Relaxed structures: Fm-3m YSe(100) on P4/nmm NdSF(001)

1 cell of YSe(100) on 1 of NdSF(001), with [01-1] along [100]; the film is strained by −3.1% and −3.1% in the plane and +0.6% along its normal. The learned potential PET-MAD placed the film on the substrate, for up to three pairs of terminations. DFT then relaxed up to 6 Å on each side of the interface, with the rest of the substrate held and the rest of the film rigid, and the same atoms of each slab alone.

The interface (6 F, 6 Nd, 6 S, 5 Se and 5 Y atoms), relaxed in r2SCAN+rVV10:
28
Lattice="3.932 0 0 0 3.932 0 0 0 48" pbc="T T F"
S 1.971 3.931 7.177
Nd 0.006 1.96 8.131
F 1.969 1.962 9.788
F 0.007 3.928 9.79
Nd 1.966 3.93 11.43
S 0 1.966 12.327
S 1.966 0 14.379
Nd 0 1.966 15.23
F 0 0 16.802
F 1.966 1.966 16.802
Nd 1.966 0 18.375
S 0 1.966 19.226
S 1.966 0 21.278
Nd 0 1.966 22.095
F 1.967 1.969 23.746
F 0.001 3.931 23.746
Nd 1.967 0.002 25.279
S 0.001 1.968 26.192
Se 1.968 0.002 28.657
Y 0.002 1.968 28.951
Y 1.969 0.001 31.66
Se 0.003 1.967 31.76
Se 1.969 0.001 34.592
Y 0.003 1.967 34.592
Se 0.001 1.96 37.383
Y 1.968 3.925 37.593
Y 0.001 1.963 40.126
Se 1.967 3.929 40.606

The slab of P4/nmm NdSF(001) alone (6 F, 6 Nd and 6 S atoms), relaxed in r2SCAN+rVV10:
18
Lattice="3.932 0 0 0 3.932 0 0 0 33.6" pbc="T T F"
S 1.971 3.931 7.177
Nd 0.006 1.96 8.131
F 1.969 1.962 9.788
F 0.007 3.928 9.79
Nd 1.966 3.93 11.429
S 0 1.966 12.327
S 1.966 0 14.379
Nd 0 1.966 15.23
F 0 0 16.802
F 1.966 1.966 16.802
Nd 1.966 0 18.374
S 0 1.966 19.225
S 1.966 0 21.278
Nd 0 1.966 22.135
F 0.001 0 23.706
F 1.966 1.965 23.706
Nd 1.967 3.931 25.282
S 0.001 1.965 26.221

The strained slab of Fm-3m YSe(100) alone (5 Se and 5 Y atoms), relaxed in r2SCAN+rVV10:
10
Lattice="3.932 0 0 0 3.932 0 0 0 25.6" pbc="T T F"
Se 1.969 3.92 6.567
Y 0.003 1.954 7.209
Y 1.969 3.92 9.551
Se 0.003 1.954 10.015
Y 0.003 1.956 12.809
Se 1.969 3.922 12.809
Se 0 1.95 15.599
Y 1.967 3.914 15.809
Y 0.001 1.952 18.342
Se 1.967 3.919 18.822
